Relaxed crystal structures

YAu3P2 (C2/m), relaxed in r2SCAN+rVV10:
{"group": "C2/m", "cell": {"a": 7.368, "b": 4.23, "c": 8.514, "beta": 113.03}, "sites": [["Y", "2a", 0, 0, 0], ["Au", "2c", 0, 0, 0.5], ["Au", "4i", 0.4507, 0, 0.2476], ["P", "4i", 0.2381, 0, 0.7844]]}

YAu3P2 (Fd-3m), relaxed in r2SCAN+rVV10:
{"group": "Fd-3m", "origin": 2, "cell": {"a": 12.297}, "sites": [["Y", "16d", 0.5, 0.5, 0.5], ["P", "32e", 0.2611, 0.2611, 0.2611], ["Au", "48f", 0.3044, 0.125, 0.125]]}

YAu3P2 (P21/m), relaxed in r2SCAN+rVV10:
{"group": "P2_1/m", "cell": {"a": 3.989, "b": 3.9, "c": 14.119, "beta": 88.58}, "sites": [["Y", "2e", 0.2876, 0.25, 0.1551], ["P", "2e", 0.8327, 0.25, 0.0047], ["P", "2e", 0.2205, 0.25, 0.7828], ["Au", "2e", 0.7666, 0.25, 0.3411], ["Au", "2e", 0.7337, 0.25, 0.6559], ["Au", "2e", 0.2496, 0.25, 0.5054]]}

YAu3P2 (Ibam), relaxed in r2SCAN+rVV10:
{"group": "Ibam", "cell": {"a": 6.083, "b": 11.708, "c": 7.489}, "sites": [["Y", "4a", 0, 0, 0.25], ["P", "8j", 0.2099, 0.1317, 0], ["Au", "8e", 0.25, 0.25, 0.25], ["Au", "4d", 0.5, 0, 0]]}

YP (F-43m), relaxed in r2SCAN+rVV10:
{"group": "F-43m", "cell": {"a": 6.272}, "sites": [["Y", "4a", 0, 0, 0], ["P", "4c", 0.25, 0.25, 0.25]]}

YAu3P2 (C2/m), relaxed in r2SCAN+rVV10:
{"group": "C2/m", "cell": {"a": 15.732, "b": 4.068, "c": 8.365, "beta": 98.35}, "sites": [["Y", "4i", 0.1343, 0, 0.9889], ["P", "4i", 0.0817, 0.5, 0.1677], ["P", "4i", 0.8795, 0, 0.3716], ["Au", "4i", 0.0124, 0, 0.259], ["Au", "4i", 0.2369, 0.5, 0.2331], ["Au", "4i", 0.1118, 0.5, 0.4782]]}

YAu3P2 (C2/m), relaxed in r2SCAN+rVV10:
{"group": "C2/m", "cell": {"a": 16.469, "b": 4.228, "c": 8.375, "beta": 109.84}, "sites": [["Y", "4i", 0.3527, 0, 0.9866], ["P", "4i", 0.327, 0.5, 0.2244], ["P", "4i", 0.1011, 0, 0.1789], ["Au", "4i", 0.2657, 0, 0.2764], ["Au", "4i", 0.4709, 0.5, 0.2343], ["Au", "4i", 0.3462, 0.5, 0.5213]]}

YAu3P2 (C2/c), relaxed in r2SCAN+rVV10:
{"group": "C2/c", "cell": {"a": 4.241, "b": 7.315, "c": 16.038, "beta": 96.57}, "sites": [["Y", "4a", 0, 0, 0], ["P", "8f", 0.0467, 0.3332, 0.1055], ["Au", "8f", 0.0451, 0.6677, 0.1222], ["Au", "4e", 0, 0.359, 0.25]]}

YAu3P2 (P-3m1), relaxed in r2SCAN+rVV10:
{"group": "P-3m1", "cell": {"a": 4.207, "c": 15.28}, "sites": [["Y", "2d", "1/3", "2/3", 0.2112], ["Au", "2c", 0, 0, 0.3556], ["Au", "2d", "1/3", "2/3", 0.5403], ["Au", "2d", "1/3", "2/3", 0.903], ["P", "2c", 0, 0, 0.0726], ["P", "2d", "1/3", "2/3", 0.6995]]}

YAu3P2 (Cm), relaxed in r2SCAN+rVV10:
{"group": "Cm", "cell": {"a": 7.922, "b": 8.136, "c": 47.725, "beta": 87.05}, "sites": [["P", "2a", -0.0011, 0, -0.0001], ["P", "2a", 0.5, 0, 0], ["Y", "4b", 0.2456, 0.2498, 0.0008], ["Y", "2a", 0.9857, 0, 0.0595], ["Y", "2a", 0.4857, 0, 0.0595], ["P", "4b", 0.2356, 0.2499, 0.0592], ["P", "2a", 0.9681, 0, 0.1185], ["P", "2a", 0.4682, 0, 0.1184], ["Y", "4b", 0.2178, 0.2501, 0.1187], ["Y", "2a", 0.9494, 0, 0.178], ["Y", "2a", 0.4493, 0, 0.1779], ["P", "4b", 0.1996, 0.2501, 0.1779], ["P", "2a", 0.9304, 0, 0.2377], ["P", "2a", 0.4297, 0, 0.2369], ["Y", "4b", 0.1807, 0.2505, 0.2371], ["Y", "2a", 0.9057, 0, 0.2964], ["Y", "2a", 0.4059, 0, 0.296], ["P", "4b", 0.1562, 0.249, 0.2961], ["Au", "4b", 0.776, 0.2539, 0.3446], ["P", "2a", 0.6699, 0, 0.3621], ["P", "2a", 0.3942, 0, 0.3591], ["Au", "4b", 1.0276, 0.2505, 0.419], ["P", "2a", 0.8997, 0, 0.4249], ["P", "2a", 0.6485, 0, 0.4081], ["Au", "4b", 0.1723, 0.25, 0.4786], ["P", "2a", 1.0439, 0, 0.4876], ["P", "2a", 0.7988, 0, 0.4686], ["Au", "4b", 0.3152, 0.25, 0.5405], ["P", "2a", 0.1879, 0, 0.5498], ["P", "2a", 0.9425, 0, 0.5311], ["Au", "4b", 0.4612, 0.2499, 0.6031], ["P", "2a", 0.3322, 0, 0.6121], ["P", "2a", 0.0874, 0, 0.5932], ["Au", "4b", 0.5951, 0.251, 0.6634], ["P", "2a", 0.4727, 0, 0.6741], ["P", "2a", 0.2285, 0, 0.6553], ["Au", "2a", 0.4032, 0, 0.7223], ["Au", "2a", 0.9139, 0, 0.7206], ["Au", "4b", 0.6608, 0.2469, 0.7211], ["Au", "2a", 0.6493, 0, 0.766], ["Au", "2a", 0.1479, 0, 0.766], ["Au", "4b", 0.3977, 0.2508, 0.7659], ["Au", "2a", 0.3864, 0, 0.8105], ["Au", "2a", 0.8863, 0, 0.8109], ["Au", "4b", 0.6363, 0.2498, 0.8106], ["Au", "2a", 0.6235, 0, 0.8556], ["Au", "2a", 0.1242, 0, 0.8556], ["Au", "4b", 0.3749, 0.2492, 0.855], ["Au", "2a", 0.3605, 0, 0.9004], ["Au", "2a", 0.8617, 0, 0.8999], ["Au", "4b", 0.6137, 0.2497, 0.8997], ["Au", "2a", 0.6001, 0, 0.9505], ["Au", "2a", 0.0997, 0, 0.9503], ["Au", "4b", 0.3539, 0.2505, 0.9417]]}

YAu3P2 (P-3m1), relaxed in r2SCAN+rVV10:
{"group": "P-3m1", "cell": {"a": 4.031, "c": 8.005}, "sites": [["Y", "1a", 0, 0, 0], ["P", "2d", "1/3", "2/3", 0.1972], ["Au", "2d", "1/3", "2/3", 0.6914], ["Au", "1b", 0, 0, 0.5]]}

YAu3P2 (Cm), relaxed in r2SCAN+rVV10:
{"group": "Cm", "cell": {"a": 7.96, "b": 8.166, "c": 46.655, "beta": 90.78}, "sites": [["P", "2a", 0.0032, 0, 0.0002], ["P", "2a", 0.503, 0, 0], ["Y", "4b", 0.249, 0.2499, -0.0012], ["Y", "2a", -0.0035, 0, 0.06], ["Y", "2a", 0.4966, 0, 0.06], ["P", "4b", 0.247, 0.25, 0.0591], ["P", "2a", 0.0008, 0, 0.1201], ["P", "2a", 0.5007, 0, 0.1199], ["Y", "4b", 0.251, 0.2501, 0.1201], ["Y", "2a", 0.0052, 0, 0.1809], ["Y", "2a", 0.5051, 0, 0.1807], ["P", "4b", 0.2554, 0.25, 0.1805], ["P", "2a", 0.0094, 0, 0.2416], ["P", "2a", 0.5087, 0, 0.2407], ["Y", "4b", 0.2597, 0.2506, 0.2411], ["Y", "2a", 1.008, 0, 0.3017], ["Y", "2a", 0.5077, 0, 0.3011], ["P", "4b", 0.2584, 0.2487, 0.3012], ["Au", "4b", 0.9002, 0.2537, 0.3507], ["P", "2a", 0.7997, 0, 0.3681], ["P", "2a", 0.524, 0, 0.3651], ["Au", "4b", 0.1815, 0.2503, 0.4258], ["P", "2a", 0.056, 0, 0.4315], ["P", "2a", 0.7976, 0, 0.415], ["Au", "4b", 0.3539, 0.25, 0.4865], ["P", "2a", 0.229, 0, 0.4953], ["P", "2a", 0.976, 0, 0.4764], ["Au", "4b", 0.5234, 0.2499, 0.5493], ["P", "2a", 0.3987, 0, 0.5584], ["P", "2a", 0.1459, 0, 0.5396], ["Au", "4b", 0.685, 0.2512, 0.6107], ["P", "2a", 0.5674, 0, 0.6213], ["P", "2a", 0.3153, 0, 0.6027], ["Au", "2a", 0.5203, 0, 0.6706], ["Au", "2a", 1.0259, 0, 0.669], ["Au", "4b", 0.775, 0.2486, 0.6693], ["Au", "2a", 0.7773, 0, 0.715], ["Au", "2a", 0.2758, 0, 0.7147], ["Au", "4b", 0.5254, 0.2506, 0.7148], ["Au", "2a", 0.5271, 0, 0.76], ["Au", "2a", 1.0289, 0, 0.7602], ["Au", "4b", 0.7771, 0.2497, 0.7602], ["Au", "2a", 0.7794, 0, 0.8054], ["Au", "2a", 0.2799, 0, 0.8056], ["Au", "4b", 0.5291, 0.2498, 0.8051], ["Au", "2a", 0.5314, 0, 0.8499], ["Au", "2a", 1.0308, 0, 0.8495], ["Au", "4b", 0.7807, 0.2502, 0.8515], ["Au", "2a", 0.7806, 0, 0.8939], ["Au", "2a", 0.2761, 0, 0.894], ["Au", "4b", 0.5225, 0.2496, 0.9014], ["Au", "2a", 0.3821, 0, 0.9532], ["Au", "2a", 0.884, 0, 0.9534], ["P", "4b", 0.267, 0.2511, 0.9318]]}

YAu3P2 (Cm), relaxed in r2SCAN+rVV10:
{"group": "Cm", "cell": {"a": 7.894, "b": 8.127, "c": 23.855, "beta": 89.77}, "sites": [["Y", "2a", 0.005, 0, 0.001], ["Y", "2a", 0.505, 0, 0.001], ["P", "4b", 0.2588, 0.251, -0.0022], ["P", "2a", 1.013, 0, 0.1179], ["P", "2a", 0.5124, 0, 0.1164], ["Y", "4b", 0.2636, 0.2502, 0.1176], ["Y", "2a", 1.0056, 0, 0.2361], ["Y", "2a", 0.506, 0, 0.2353], ["P", "4b", 0.2562, 0.2485, 0.2342], ["Au", "4b", 0.8927, 0.2534, 0.3317], ["P", "2a", 0.7904, 0, 0.3658], ["P", "2a", 0.5139, 0, 0.3613], ["Au", "4b", 0.1708, 0.2504, 0.4805], ["P", "2a", 0.0422, 0, 0.4916], ["P", "2a", 0.7867, 0, 0.4573], ["Au", "4b", 0.3214, 0.2508, 0.5961], ["P", "2a", 0.2006, 0, 0.6163], ["P", "2a", 0.9508, 0, 0.5785], ["Au", "2a", 0.143, 0, 0.7124], ["Au", "2a", 0.6379, 0, 0.7102], ["Au", "4b", 0.3911, 0.2512, 0.7109], ["Au", "2a", 0.3827, 0, 0.8029], ["Au", "2a", 0.8837, 0, 0.7983], ["Au", "4b", 0.1303, 0.25, 0.8005], ["Au", "2a", 0.1193, 0, 0.8851], ["Au", "2a", 0.635, 0, 0.8849], ["Au", "4b", 0.3722, 0.2449, 0.901]]}

YAu3P2 (C2/m), relaxed in r2SCAN:
{"group": "C2/m", "cell": {"a": 7.401, "b": 4.244, "c": 8.735, "beta": 114.32}, "sites": [["Y", "2a", 0, 0, 0], ["Au", "2c", 0, 0, 0.5], ["Au", "4i", 0.456, 0, 0.2416], ["P", "4i", 0.2302, 0, 0.7843]]}

YAu3P2 (Cmcm), relaxed in r2SCAN+rVV10:
{"group": "Cmcm", "cell": {"a": 4.215, "b": 7.364, "c": 15.97}, "sites": [["Y", "4c", 0, 0.7697, 0.25], ["Au", "4a", 0, 0, 0], ["P", "8f", 0, 0.1045, 0.1389], ["Au", "8f", 0, 0.4315, 0.1324]]}
